Relaxed surfaces of Fe5Si3 (P63/mcm)

Miller indices refer to the conventional cell with roughly a = 6.7 Å, c = 4.7 Å. A slab's termination, or an adsorbate's site, needn't be the most stable one. Unless it was free, the lattice is the bulk crystal's, which may come from another functional.

A (0001) slab with N added as an adsorbate (Fe40NSi24, net moment 0.4 μB), relaxed in RPBE with the first 34 atoms held:
65
Lattice="6.8027 0 0 0 11.6239 0 0 0 23.5954" pbc="T T F"
Fe 0.005 3.889 5.898
Fe 3.407 9.701 5.898
Si 2.761 0.054 6.91
Si 5.387 2.328 6.894
Si 2.066 3.467 6.897
Si 6.162 5.866 6.91
Si 1.985 8.14 6.894
Si 5.467 9.279 6.897
Fe 5.216 0.002 7.276
Fe 0.745 1.276 7.299
Fe 4.205 4.545 7.259
Fe 1.815 5.814 7.276
Fe 4.146 7.088 7.299
Fe 0.803 10.357 7.259
Fe 3.38 1.953 8.021
Fe 6.781 7.765 8.021
Fe 6.797 3.864 8.185
Fe 3.396 9.676 8.185
Fe 1.678 0.006 9.402
Si 4.079 0 9.39
Fe 5.978 1.405 9.389
Si 1.366 2.326 9.404
Si 4.765 3.485 9.377
Fe 2.595 4.398 9.368
Si 0.677 5.812 9.39
Fe 5.079 5.818 9.402
Fe 2.577 7.217 9.389
Si 4.768 8.138 9.404
Si 1.364 9.297 9.377
Fe 5.997 10.21 9.368
Fe 3.41 1.948 10.499
Fe 0.008 7.76 10.499
Fe 6.795 3.864 10.597
Fe 3.393 9.675 10.597
Si 2.721 0.002 11.704
Fe 0.809 1.414 11.705
Si 5.437 2.315 11.709
Si 2.038 3.49 11.686
Fe 4.231 4.4 11.708
Fe 1.729 5.817 11.714
Si 6.128 5.82 11.69
Fe 4.193 7.218 11.747
Si 5.431 9.296 11.692
Fe 0.808 10.222 11.682
Fe 5.122 11.614 11.677
Si 2.037 8.137 11.787
Fe 3.418 1.953 12.905
Fe 6.785 7.791 12.933
Fe 6.795 3.828 13.047
Fe 3.416 9.68 13.048
Fe 1.579 0.104 13.79
Fe 6.029 1.232 13.825
Fe 2.683 4.512 13.795
Fe 4.962 5.81 13.785
Fe 5.997 10.345 13.796
Si 0.652 5.723 14.025
Fe 2.487 7.24 14.143
Si 1.348 2.399 14.21
Si 4.826 3.483 14.214
Si 4.722 8.136 14.194
Si 1.386 9.5 14.245
Si 4.005 11.576 14.182
Fe 3.399 1.939 15.191
Fe 0.04 7.586 15.212
N 1.665 8.303 15.524

A (0001) slab with N added as an adsorbate (Fe40NSi24, net moment 3.2 μB), relaxed in RPBE with the first 34 atoms held:
65
Lattice="6.8027 0 0 0 11.6239 0 0 0 23.5954" pbc="T T F"
Fe 0.005 3.889 5.898
Fe 3.407 9.701 5.898
Si 2.761 0.054 6.91
Si 5.387 2.328 6.894
Si 2.066 3.467 6.897
Si 6.162 5.866 6.91
Si 1.985 8.14 6.894
Si 5.467 9.279 6.897
Fe 5.216 0.002 7.276
Fe 0.745 1.276 7.299
Fe 4.205 4.545 7.259
Fe 1.815 5.814 7.276
Fe 4.146 7.088 7.299
Fe 0.803 10.357 7.259
Fe 3.38 1.953 8.021
Fe 6.781 7.765 8.021
Fe 6.797 3.864 8.185
Fe 3.396 9.676 8.185
Fe 1.678 0.006 9.402
Si 4.079 0 9.39
Fe 5.978 1.405 9.389
Si 1.366 2.326 9.404
Si 4.765 3.485 9.377
Fe 2.595 4.398 9.368
Si 0.677 5.812 9.39
Fe 5.079 5.818 9.402
Fe 2.577 7.217 9.389
Si 4.768 8.138 9.404
Si 1.364 9.297 9.377
Fe 5.997 10.21 9.368
Fe 3.41 1.948 10.499
Fe 0.008 7.76 10.499
Fe 6.795 3.864 10.597
Fe 3.393 9.675 10.597
Fe 0.811 1.415 11.726
Si 5.441 2.323 11.714
Si 2.037 3.501 11.708
Fe 4.217 4.405 11.696
Fe 1.724 5.805 11.704
Si 6.11 5.81 11.71
Fe 4.214 7.225 11.711
Si 2.049 8.123 11.723
Si 5.443 9.303 11.687
Fe 0.831 10.213 11.701
Si 2.722 11.621 11.702
Fe 5.125 11.617 11.683
Fe 3.387 1.949 12.899
Fe 0.014 7.76 12.909
Fe 0.011 3.866 13.072
Fe 3.402 9.663 13.067
Fe 6.011 1.263 13.838
Fe 6.089 10.37 13.782
Fe 1.599 11.618 13.831
Fe 2.643 4.478 13.922
Fe 4.948 5.842 13.907
Fe 2.606 7.094 13.924
Si 4.83 3.423 14.11
Si 0.588 5.783 14.106
Si 4.806 8.234 14.118
Si 4.053 11.568 14.149
Si 1.344 2.357 14.198
Si 1.43 9.277 14.218
N 3.42 5.804 14.861
Fe 3.417 1.913 15.196
Fe 6.792 7.736 15.196
